Relaxed surfaces of Mg3W2Mo3N10 (R3m)

Miller indices refer to the conventional cell with roughly a = 2.9 Å, c = 70.6 Å. A slab's termination, or an adsorbate's site, needn't be the most stable one. Unless it was free, the lattice is the bulk crystal's, which may come from another functional.

A (0001) slab (3 Mg, 3 Mo, 10 N and 2 W atoms), relaxed in r2SCAN with the first 10 atoms held:
18
Lattice="2.9097 0 0 -1.4548 2.5198 0 0 0 36.9063" pbc="T T F"
Mo 0 1.68 12.476
N 0 0 13.759
Mg 1.455 0.84 15.099
N 0 1.68 16.443
W 0 0 17.741
N 0 1.68 19.039
Mg 1.455 0.84 20.382
N 0 0 21.726
W 0 1.68 23.024
N 0 0 24.322
N 0 0 7.51
Mo 1.455 0.84 8.56
N 0 0 9.854
N 0 0 11.228
Mg 1.455 0.84 25.703
N 0 1.68 27.009
Mo 0 0 28.363
N 0 1.68 29.437

A (11-20) slab (24 Mg, 24 Mo, 80 N and 16 W atoms), relaxed in r2SCAN:
144
Lattice="5.0397 0 0 1.6799 23.5571 0 0 0 24.9238" pbc="T T F"
N 1.712 10.484 7.347
Mg 3.36 11.777 7.341
N 5.004 13.079 7.348
N 1.665 18.418 7.343
N 4.987 1.264 7.395
N 5.037 2.555 7.366
N 5.04 5.136 7.35
Mg 3.412 6.518 7.376
N 1.719 7.784 7.351
N 5 15.778 7.353
Mg 3.309 17.045 7.374
N 1.665 20.997 7.406
N 1.61 22.299 7.406
Mo 3.448 0.017 7.5
Mo 1.437 3.919 7.501
W 5.47 9.13 7.486
W 1.248 14.43 7.486
Mo 5.276 19.62 7.485
Mo 0.905 0.005 8.799
Mo 4.107 3.882 8.771
N 2.512 5.189 8.813
Mg 0.867 6.482 8.783
N 4.282 7.848 8.825
W 2.691 9.138 8.787
N 4.268 10.432 8.817
Mg 5.879 11.779 8.771
N 2.449 13.131 8.816
W 4.026 14.423 8.787
N 2.437 15.716 8.824
Mg 5.849 17.073 8.791
N 4.207 18.381 8.822
Mo 2.604 19.675 8.784
N 4.242 20.915 8.847
N 4.224 22.292 8.845
N 2.525 1.282 8.853
N 2.471 2.646 8.855
Mo 3.372 0.013 10.284
N 5.058 1.257 10.261
N 5.015 2.642 10.261
Mo 1.668 3.898 10.293
N 5.022 5.163 10.267
Mg 3.391 6.492 10.291
N 1.769 7.866 10.265
W 5.102 9.142 10.282
N 1.759 10.423 10.262
Mg 3.359 11.779 10.283
N 4.958 13.14 10.261
W 1.615 14.42 10.282
N 4.949 15.697 10.266
Mg 3.326 17.067 10.294
N 1.693 18.396 10.272
Mo 5.051 19.661 10.292
N 1.716 20.92 10.262
N 1.715 22.317 10.26
Mo 0.851 0.012 11.729
N 2.523 1.252 11.741
N 2.517 2.632 11.74
Mo 4.188 3.88 11.729
N 2.519 5.167 11.744
Mg 0.867 6.496 11.719
N 4.258 7.853 11.741
W 2.587 9.143 11.732
N 4.25 10.438 11.739
Mg 5.879 11.779 11.718
N 2.467 13.124 11.739
W 4.13 14.418 11.732
N 2.46 15.708 11.741
Mg 5.851 17.063 11.721
N 4.202 18.394 11.744
Mo 2.534 19.677 11.73
N 4.209 20.929 11.741
N 4.21 22.322 11.741
Mo 3.371 0.012 13.195
N 5.043 1.252 13.183
N 5.037 2.632 13.184
Mo 1.668 3.88 13.195
N 5.039 5.167 13.179
Mg 3.387 6.496 13.204
N 1.738 7.853 13.183
W 5.107 9.143 13.192
N 1.731 10.438 13.185
Mg 3.359 11.779 13.206
N 4.987 13.124 13.185
W 1.611 14.418 13.192
N 4.979 15.708 13.183
Mg 3.331 17.063 13.203
N 1.682 18.394 13.18
Mo 5.053 19.677 13.194
N 1.689 20.929 13.183
N 1.69 22.322 13.182
Mo 0.852 0.013 14.64
Mo 4.188 3.898 14.631
Mg 0.871 6.492 14.633
W 2.583 9.142 14.642
Mg 5.879 11.779 14.641
W 4.135 14.42 14.642
Mg 5.846 17.067 14.63
Mo 2.531 19.661 14.632
N 2.538 1.257 14.662
N 2.495 2.642 14.663
N 2.502 5.163 14.657
N 4.289 7.866 14.659
N 4.279 10.423 14.662
N 2.438 13.14 14.662
N 2.429 15.697 14.658
N 4.213 18.396 14.652
N 4.236 20.92 14.662
N 4.235 22.317 14.664
Mo 3.425 0.005 16.125
N 5.045 1.282 16.07
N 4.991 2.646 16.069
N 5.031 5.189 16.111
Mg 3.387 6.482 16.141
N 1.762 7.848 16.099
W 5.211 9.138 16.136
N 1.748 10.432 16.107
N 4.969 13.131 16.108
W 1.506 14.423 16.137
N 4.956 15.716 16.099
Mg 3.329 17.073 16.133
N 1.688 18.381 16.101
Mo 5.124 19.675 16.14
N 1.722 20.915 16.076
N 1.704 22.292 16.079
Mo 1.587 3.882 16.153
Mg 3.359 11.779 16.153
Mo 0.928 0.017 17.423
Mo 3.957 3.919 17.423
W 2.95 9.13 17.438
W 3.768 14.43 17.437
Mo 2.756 19.62 17.439
N 2.467 1.264 17.529
Mg 0.892 6.518 17.548
Mg 5.829 17.045 17.55
N 4.185 20.997 17.518
N 4.13 22.299 17.518
N 2.517 2.555 17.557
N 2.52 5.136 17.574
N 4.239 7.784 17.573
N 4.231 10.484 17.577
Mg 0.84 11.777 17.583
N 2.484 13.079 17.576
N 2.48 15.778 17.571
N 4.185 18.418 17.581

A (01-12) slab (15 Mg, 15 Mo, 50 N and 10 W atoms), relaxed in r2SCAN with the first 39 atoms held:
90
Lattice="2.9097 0 0 0 23.6169 0 0 0 28.5209" pbc="T T F"
Mg 1.455 11.449 11.747
N 0 22.027 11.659
N 0 0.886 11.836
N 0 2.26 11.934
N 0 4.783 12.114
Mg 1.455 16.72 12.123
W 0 8.755 12.397
N 0 12.73 12.68
Mo 1.455 3.443 12.86
N 0 15.319 12.865
N 1.455 7.401 13.142
Mo 0 19.274 13.147
N 1.455 9.99 13.327
Mo 0 23.148 13.423
W 1.455 13.965 13.611
Mg 0 6 13.885
N 1.455 17.936 13.894
N 1.455 20.461 14.074
N 1.455 21.848 14.173
N 1.455 0.706 14.349
Mg 0 11.27 14.26
N 1.455 2.081 14.447
N 1.455 4.604 14.627
Mg 0 16.54 14.636
W 1.455 8.575 14.91
N 1.455 12.551 15.194
Mo 0 3.264 15.374
N 1.455 15.14 15.378
N 0 7.221 15.656
Mo 1.455 19.095 15.661
N 0 9.811 15.841
Mo 1.455 22.969 15.937
W 0 13.786 16.124
Mg 1.455 5.82 16.398
N 0 17.757 16.407
N 0 20.281 16.587
N 0 21.669 16.686
Mg 1.455 11.091 16.774
N 0 0.527 16.863
W 0 9.116 7.512
N 1.455 7.773 8.098
Mo 0 19.616 8.221
N 1.455 10.36 8.29
Mo 0 23.505 8.475
Mg 0 6.301 8.836
N 1.455 18.287 8.845
N 1.455 20.822 9.08
Mg 0 11.691 9.243
N 1.455 22.193 9.17
N 1.455 1.106 9.356
N 1.455 2.444 9.476
N 1.455 4.998 9.597
Mg 0 16.854 9.601
W 1.455 8.935 9.912
N 1.455 12.894 10.188
Mo 0 3.646 10.3
N 1.455 15.51 10.374
N 0 7.601 10.635
Mo 1.455 19.433 10.649
N 0 10.153 10.821
Mo 1.455 23.325 10.925
W 0 14.15 11.05
Mg 1.455 6.158 11.358
N 0 18.127 11.386
N 0 20.64 11.57
N 0 1.903 16.951
N 0 4.422 17.129
Mg 1.455 16.373 17.169
W 0 8.39 17.47
N 0 12.39 17.7
Mo 1.455 3.107 17.862
N 0 14.943 17.889
N 1.455 7.033 18.148
Mo 0 18.872 18.196
N 1.455 9.648 18.332
Mo 0 22.798 18.461
W 1.455 13.606 18.611
Mg 0 5.685 18.916
N 1.455 17.55 18.946
N 1.455 20.159 18.913
N 1.455 21.427 19.013
N 1.455 0.349 19.337
Mg 0 10.847 19.277
N 1.455 1.681 19.439
N 1.455 4.252 19.675
Mg 0 16.236 19.702
N 1.455 12.179 20.229
Mo 0 2.912 20.279
N 1.455 14.766 20.427
W 0 13.42 21.011

A (10-11) slab (15 Mg, 15 Mo, 50 N and 10 W atoms), relaxed in r2SCAN with the first 38 atoms held:
90
Lattice="2.9097 0 0 -1.4548 23.5721 0 0 0 28.7276" pbc="T T F"
Mo 0 3.989 11.661
Mg 1.455 17.2 12.03
Mg 1.455 11.92 12.218
Mg 1.455 6.64 12.406
Mo 1.455 0.159 12.638
Mo 0 19.849 12.776
N 0 15.887 12.917
N 0 13.293 13.01
W 0 9.31 13.152
N 0 5.331 13.294
N 0 1.426 13.433
N 0 2.803 13.384
N 1.455 22.518 13.521
N 1.455 21.128 13.571
N 1.455 18.599 13.661
W 1.455 14.62 13.803
N 1.455 10.637 13.945
N 1.455 8.043 14.037
Mo 1.455 4.078 14.179
Mg 0 17.29 14.548
Mg 0 12.01 14.736
Mg 0 6.729 14.925
Mo 0 0.249 15.156
Mo 1.455 19.939 15.294
N 1.455 15.977 15.435
N 1.455 13.383 15.528
W 1.455 9.4 15.67
N 1.455 5.421 15.812
N 1.455 2.893 15.902
N 1.455 1.516 15.951
N 0 22.608 16.04
N 0 21.218 16.089
N 0 18.689 16.179
W 0 14.71 16.321
N 0 10.727 16.463
N 0 8.133 16.556
Mo 0 4.168 16.697
Mg 1.455 17.38 17.066
Mg 1.455 6.425 7.428
Mo 0 23.562 7.685
Mo 0 19.669 7.843
N 0 5.208 8.243
W 0 9.139 8.223
N 0 1.295 8.431
N 0 2.64 8.405
N 1.455 22.332 8.517
N 1.455 18.413 8.604
N 1.455 20.958 8.573
N 1.455 10.461 8.872
N 1.455 7.87 9.039
Mo 1.455 3.922 9.09
Mg 0 17.063 9.509
Mg 0 11.881 9.691
Mg 0 6.534 9.902
Mo 0 0.073 10.143
Mo 1.455 19.742 10.277
N 1.455 15.811 10.418
N 1.455 13.189 10.51
W 1.455 9.237 10.653
N 1.455 5.232 10.771
N 1.455 1.348 10.919
N 1.455 2.728 10.855
N 0 22.423 11.016
N 0 18.521 11.147
N 0 21.037 11.066
W 0 14.528 11.235
N 0 10.534 11.43
N 0 7.96 11.524
Mg 1.455 12.077 17.276
Mg 1.455 6.84 17.632
Mo 1.455 0.329 17.682
Mo 0 19.981 17.834
N 0 16.056 17.948
N 0 13.51 18.043
W 0 9.487 18.283
N 0 1.565 18.438
N 0 2.896 18.416
N 0 5.434 18.372
N 1.455 21.331 18.413
N 1.455 22.6 18.375
N 1.455 18.75 18.715
W 1.455 14.809 18.813
N 1.455 8.407 18.973
N 1.455 10.902 18.989
Mo 1.455 4.198 19.118
Mg 0 17.535 19.607
Mg 0 12.126 19.805
N 1.455 16.169 20.496
N 1.455 13.591 20.59
W 0 14.902 21.223
